Relaxed structures from a DFT study of an O vacancy in a stack of amorphous Al2O3 between TiN(001) electrodes with 5.2 more O per nm²

They can include metastable forms and reference structures, such as a clean host or a free molecule. Learned potentials proposed many of the starting structures, and made any amorphous part.

A periodic cell (Al68N65O114Ti65), relaxed in HSE06:
312
Lattice="10.79 0 0 0 10.79 0 0.1492 -0.0123 27.499" pbc="T T T"
Ti 8.808 4.123 0.074
Ti 2.289 5.038 0.102
N 4.298 5.489 0.093
Ti 10.611 6.832 0.139
Ti 8.075 8.503 0.097
N 0.962 0.546 0.154
N 5.136 1.313 0.177
N 9.289 2.182 0.162
N 2.659 2.977 0.173
N 6.801 3.822 0.178
N 0.152 4.612 0.16
N 8.459 6.364 0.156
N 5.911 7.941 0.206
N 10.105 8.835 0.211
N 3.468 9.607 0.215
N 7.611 10.454 0.17
N 1.817 7.159 0.256
N 9.691 0.102 2.189
Ti 0.941 0.524 2.249
N 3.062 0.918 2.214
Ti 5.154 1.365 2.23
N 7.201 1.742 2.212
N 0.57 2.579 2.195
N 4.714 3.396 2.217
Ti 6.731 3.829 2.237
N 8.858 4.239 2.153
Ti 0.157 4.591 2.245
N 2.233 5.055 2.204
N 6.365 5.904 2.159
Ti 8.394 6.349 2.226
N 10.528 6.735 2.212
N 3.878 7.554 2.243
Ti 5.864 7.94 2.243
N 8.026 8.402 2.188
N 1.403 9.239 2.22
N 5.536 10.042 2.223
Ti 9.269 2.103 2.255
Ti 2.695 2.953 2.254
Ti 4.34 5.453 2.272
Ti 1.889 7.176 2.287
Ti 10.155 8.9 2.286
Ti 3.431 9.656 2.253
Ti 7.651 10.463 2.263
Ti 9.676 0.119 4.33
N 0.986 0.506 4.332
N 5.127 1.328 4.321
Ti 7.176 1.729 4.343
N 9.284 2.163 4.326
Ti 0.588 2.63 4.348
N 2.64 2.991 4.327
N 6.789 3.815 4.332
Ti 8.913 4.238 4.315
N 0.152 4.653 4.324
Ti 2.171 5.086 4.322
N 4.296 5.482 4.346
Ti 6.398 5.893 4.314
N 8.451 6.312 4.32
Ti 10.513 6.678 4.302
N 5.965 7.973 4.33
Ti 8.018 8.404 4.304
N 10.103 8.807 4.348
Ti 1.4 9.186 4.335
N 3.468 9.623 4.335
Ti 5.546 10.06 4.342
N 7.62 10.472 4.34
Ti 3.095 0.881 4.355
Ti 4.693 3.377 4.367
N 1.804 7.145 4.351
Ti 3.892 7.591 4.376
Ti 0.938 0.467 6.423
Ti 5.16 1.353 6.402
Ti 9.283 2.118 6.412
Ti 2.65 2.978 6.404
Ti 6.776 3.861 6.437
Ti 0.141 4.676 6.393
Ti 8.45 6.372 6.408
N 10.513 6.729 6.434
Ti 1.785 7.157 6.441
Ti 5.958 7.938 6.4
Ti 3.425 9.64 6.403
Ti 7.686 10.419 6.409
N 9.698 0.082 6.466
N 3.056 0.912 6.474
N 7.216 1.734 6.466
N 0.567 2.583 6.476
N 4.714 3.396 6.495
N 8.874 4.244 6.468
N 2.211 5.063 6.475
Ti 4.317 5.458 6.451
N 6.388 5.909 6.474
N 3.886 7.558 6.494
N 8.032 8.392 6.47
Ti 10.129 8.822 6.451
N 1.393 9.214 6.472
N 5.549 10.038 6.452
N 9.303 2.164 8.447
N 1.019 0.502 8.457
N 5.124 1.327 8.459
N 2.644 2.972 8.48
N 6.805 3.814 8.466
N 0.127 4.682 8.545
N 4.309 5.487 8.484
N 8.43 6.345 8.476
N 1.774 7.132 8.457
N 5.985 7.964 8.483
N 10.088 8.81 8.503
N 3.471 9.616 8.471
N 7.639 10.462 8.508
Ti 7.214 1.675 8.648
Ti 4.636 3.331 8.632
Ti 8.921 4.205 8.623
Ti 3.925 7.603 8.634
Ti 3.054 0.865 8.661
Ti 0.608 2.588 8.673
Ti 2.142 5.113 8.72
Ti 6.465 5.945 8.674
Ti 5.536 10.038 8.705
Ti 1.406 9.173 8.788
Ti 9.766 0.112 8.854
Ti 10.408 6.766 8.94
Ti 7.978 8.462 8.851
O 7.169 1.924 10.426
O 9.997 0.173 10.516
O 4.833 3.604 10.468
O 8.645 4.118 10.499
O 2.493 5.171 10.48
O 6.282 5.588 10.457
O 3.92 7.308 10.491
O 1.578 8.985 10.476
O 5.515 9.967 10.5
O 3.106 0.914 10.559
O 0.581 2.625 10.563
O 10.105 6.926 10.643
Al 6.76 3.771 10.78
Al 4.401 5.527 10.752
O 7.879 8.533 10.758
Al 9.997 3.45 11.463
Al 2.646 8.096 11.534
Al 1.992 1.892 11.627
Al 4.379 0.142 11.694
Al 9.243 7.982 11.808
Al 6.829 9.639 11.916
Al 7.32 1.479 12.207
Al 1.882 5.012 12.242
O 2.652 3.388 12.25
O 3.601 9.379 12.314
O 8.255 10.676 12.325
Al 10.08 0.09 12.353
O 9.093 2.251 12.415
O 0.13 4.573 12.42
O 5.972 0.32 12.517
O 6.383 3.1 12.451
O 4.485 5.238 12.495
O 1.967 6.806 12.502
O 10.432 9.107 12.504
Al 4.501 3.341 12.644
O 1.006 0.874 12.651
O 4.003 1.49 12.861
O 6.056 8.56 13.196
O 8.627 7.784 13.484
Al 4.398 8.743 13.761
Al 10.417 8.365 14.141
O 10.018 0.556 14.223
Al 9.312 2.459 14.175
O 1.884 4.961 14.218
O 8.964 4.244 14.301
Al 10.762 4.669 14.311
Al 4.829 5.621 14.33
O 3.827 7.174 14.336
O 4.368 3.831 14.448
O 10.723 6.577 14.425
Al 1.957 6.856 14.402
O 1.473 8.62 14.414
Al 0.951 1.196 14.463
O 6.584 6.095 14.454
Al 7.126 7.93 14.489
Al 4.07 1.011 14.592
O 0.214 2.836 14.563
O 2.569 1.879 14.814
O 3.853 10.031 14.891
O 7.996 1.611 14.994
Al 2.698 3.589 15.004
Al 7.843 5.154 15.272
O 7.415 9.687 15.285
Al 8.836 10.707 15.386
O 9.896 9.129 15.667
Al 2.298 9.497 15.661
O 1.334 0.128 15.909
O 5.198 1.48 15.867
Al 6.743 2.281 15.958
O 1.592 6.772 16.2
O 6.131 7.911 16.175
O 6.994 3.973 16.256
O 10.693 4.749 16.319
O 4.493 5.575 16.348
O 8.721 6.37 16.282
Al 10.577 6.499 16.25
O 2.341 3.66 16.776
Al 6.906 9.319 16.937
O 8.903 0.146 17.217
Al 5.522 6.661 17.208
O 2.75 8.799 17.256
O 10.849 1.992 17.436
Al 0.645 3.655 17.41
Al 3.628 4.603 17.54
Al 9.856 9.291 17.461
Al 1.4 0.765 17.6
O 6.884 1.915 17.704
O 3.28 0.907 17.804
Al 5.132 1.32 17.78
Al 1.79 7.303 17.846
O 10.612 7.586 17.777
O 8.182 8.534 17.931
O 5.615 10.161 17.862
Al 8.326 6.754 17.976
Al 6.864 3.813 18.143
O 6.817 5.829 18.1
Al 9.181 1.65 18.225
O 4.846 3.462 18.195
Al 4.131 9.203 18.238
O 0.464 10.139 18.226
O 8.737 3.429 18.39
O 2.618 5.763 18.414
O 4.797 7.576 18.551
O 0.425 3.931 19.219
O 9.298 6.152 19.39
O 1.487 1.182 19.546
Al 3.274 1.099 19.603
Al 9.51 4.383 19.641
O 1.473 7.459 19.65
O 5.099 1.199 19.662
O 3.722 9.949 19.8
O 6.633 3.844 19.909
Al 10.524 7.465 19.938
Al 0.411 10.572 19.942
O 9.553 1.065 20.011
O 4.387 5.369 20.149
Al 4.846 3.598 20.178
Al 2.753 6.21 20.181
O 9.929 9.202 20.185
O 3.207 2.799 20.285
Al 5.224 6.963 20.257
Al 5.625 10.346 20.321
Al 1.547 3.328 20.513
O 6.197 8.581 20.507
O 3.673 7.566 21.107
O 8.958 3.801 21.248
O 1.809 5.027 21.158
Al 8.79 10.224 21.21
O 7.128 0.197 21.251
O 6.612 6.239 21.346
O 1.538 10.019 21.291
Al 6.965 4.391 21.545
Al 3.255 9.276 21.506
Al 9.713 2.117 21.717
O 10.581 6.816 21.675
O 0.619 2.675 21.886
Al 6.99 7.862 21.905
O 5.427 3.445 21.974
O 4.799 10.233 21.955
O 8.493 8.696 22.215
O 9.94 0.305 22.321
Al 0.903 5.691 22.471
Al 6.003 0.464 22.73
Al 0.757 10.408 22.851
Al 9.803 7.76 22.959
O 7.347 4.63 23.297
O 9.052 2.446 23.44
O 2.888 9.501 23.396
O 4.705 1.436 23.511
O 1.981 6.612 23.519
O 0.321 8.804 23.528
O 1.658 1.006 23.573
Al 4.571 3.355 23.576
O 2.793 3.72 23.623
O 6.405 7.757 23.583
Al 1.272 2.796 23.663
Al 9.028 4.307 23.748
O 0.135 4.538 23.651
O 4.753 5.275 23.844
O 9.019 6.437 23.811
O 7.299 10.667 23.849
Al 3.295 0.4 24.004
Al 6.335 5.958 23.985
Al 1.982 8.234 24.3
Al 3.151 5.595 24.439
Al 8.522 1.089 24.492
Al 6.956 9.07 24.684
O 3.555 7.281 25.412
O 9.697 0.257 25.513
O 0.698 2.885 25.501
O 4.873 3.324 25.474
O 9.198 4.507 25.595
Al 0.313 4.761 25.568
Al 8.744 6.481 25.585
O 3.265 0.722 25.704
O 7.447 1.827 25.663
O 6.909 6.012 25.656
O 8.224 8.304 25.671
O 5.661 9.695 25.668
O 2.098 5.089 25.769
O 10.616 6.546 25.821
O 1.58 9.094 25.761
Ti 4.878 3.368 27.162
Ti 3.906 7.513 27.152
Ti 9.845 0.124 27.257
Ti 0.752 2.526 27.321
Ti 3.232 0.901 27.396
Ti 7.315 1.697 27.374
Ti 5.624 9.963 27.4
Ti 6.456 5.948 27.487
Ti 1.542 9.263 27.454
